Relaxed structures: Pmc21 ScAlN2(010) [wurtzite (10-10)] on I4/mmm Ca4Sb2O(001)

4 cells of ScAlN2(010) on 3 of Ca4Sb2O(001), with [100] along [1-10]; the film is strained by +0.6% and −0.4% in the plane and −0.1% along its normal. The learned potential PET-MAD placed the film on the substrate, for up to three pairs of terminations. DFT then relaxed up to 6 Å on each side of the interface, with the rest of the substrate held and the rest of the film rigid, and the same atoms of each slab alone.

The strained slab of Pmc21 ScAlN2(010) [wurtzite (10-10)] alone (32 Al, 64 N and 32 Sc atoms), relaxed in r2SCAN+rVV10:
128
Lattice="4.679 4.679 0 -9.358 4.679 0 0 0 34.56" pbc="T T F"
N 0.086 2.261 6.619
N -5.763 3.431 6.619
Sc -1.984 4.332 6.574
N 2.426 4.601 6.619
Sc -7.833 5.501 6.574
N -3.423 5.77 6.619
Sc 0.356 6.671 6.574
Sc -5.493 7.841 6.574
Al -1.405 1.413 7.453
Al 0.934 3.752 7.453
Al -4.914 4.922 7.453
Al -2.575 7.262 7.453
N -2.766 2.774 7.593
N -0.426 5.113 7.593
N -6.275 6.283 7.593
N -3.936 8.623 7.593
N -1.016 1.024 9.264
N 1.324 3.363 9.264
N -4.525 4.533 9.264
N -2.185 6.872 9.264
Al -3.2 3.208 9.384
Al -0.86 5.547 9.384
Al -6.709 6.717 9.384
Al -4.37 9.057 9.384
Sc -0.208 2.555 10.337
Sc -6.056 3.725 10.337
N -1.733 4.08 10.291
Sc 2.132 4.895 10.337
N -7.581 5.25 10.291
Sc -3.717 6.064 10.337
N 0.607 6.419 10.291
N -5.242 7.589 10.291
N 0.02 2.329 12.45
N -5.829 3.499 12.45
Sc -1.962 4.309 12.406
N 2.359 4.669 12.45
Sc -7.811 5.478 12.406
N -3.49 5.839 12.45
Sc 0.377 6.648 12.406
Sc -5.471 7.818 12.406
Al -1.438 1.442 13.379
Al 0.902 3.781 13.379
Al -4.947 4.951 13.379
Al -2.607 7.291 13.379
N -2.766 2.772 13.501
N -0.426 5.112 13.501
N -6.275 6.281 13.501
N -3.936 8.621 13.501
N -1.011 1.019 15.146
N 1.329 3.359 15.146
N -4.52 4.528 15.146
N -2.181 6.868 15.146
Al -3.192 3.197 15.269
Al -0.852 5.536 15.269
Al -6.701 6.706 15.269
Al -4.362 9.045 15.269
Sc -0.205 2.553 16.242
Sc -6.054 3.723 16.242
N -1.737 4.087 16.199
Sc 2.134 4.892 16.242
N -7.585 5.257 16.199
Sc -3.714 6.062 16.242
N 0.603 6.426 16.199
N -5.246 7.596 16.199
Sc -1.962 4.309 18.317
Sc -7.811 5.478 18.317
Sc 0.377 6.648 18.317
Sc -5.471 7.818 18.317
N 0.02 2.329 18.361
N -5.829 3.499 18.361
N 2.359 4.669 18.361
N -3.49 5.839 18.361
Al -1.438 1.442 19.29
Al 0.902 3.781 19.29
Al -4.947 4.951 19.29
Al -2.607 7.291 19.29
N -2.766 2.772 19.412
N -0.426 5.112 19.412
N -6.275 6.281 19.412
N -3.936 8.621 19.412
N -1.011 1.019 21.057
N 1.329 3.359 21.057
N -4.52 4.528 21.057
N -2.181 6.868 21.057
Al -3.192 3.197 21.18
Al -0.852 5.536 21.18
Al -6.701 6.706 21.18
Al -4.362 9.045 21.18
N -1.737 4.087 22.11
N -7.585 5.257 22.11
N 0.603 6.426 22.11
N -5.246 7.596 22.11
Sc -0.205 2.553 22.154
Sc -6.054 3.723 22.154
Sc 2.134 4.892 22.154
Sc -3.714 6.062 22.154
Sc -1.961 4.311 24.221
Sc -7.81 5.481 24.221
Sc 0.379 6.65 24.221
Sc -5.47 7.82 24.221
N 0.022 2.327 24.266
N -5.827 3.496 24.266
N 2.362 4.666 24.266
N -3.487 5.836 24.266
Al -1.44 1.448 25.17
Al 0.899 3.788 25.17
Al -4.95 4.958 25.17
Al -2.61 7.297 25.17
N -2.764 2.772 25.293
N -0.424 5.112 25.293
N -6.273 6.282 25.293
N -3.933 8.621 25.293
N -1.004 1.011 26.956
N 1.335 3.35 26.956
N -4.513 4.52 26.956
N -2.174 6.86 26.956
Al -3.157 3.163 27.105
Al -0.817 5.502 27.105
Al -6.666 6.672 27.105
Al -4.327 9.011 27.105
N -1.674 4.018 27.943
N -7.522 5.188 27.943
N 0.666 6.358 27.943
N -5.183 7.527 27.943
Sc -0.234 2.58 27.961
Sc -6.083 3.75 27.961
Sc 2.105 4.92 27.961
Sc -3.744 6.089 27.961
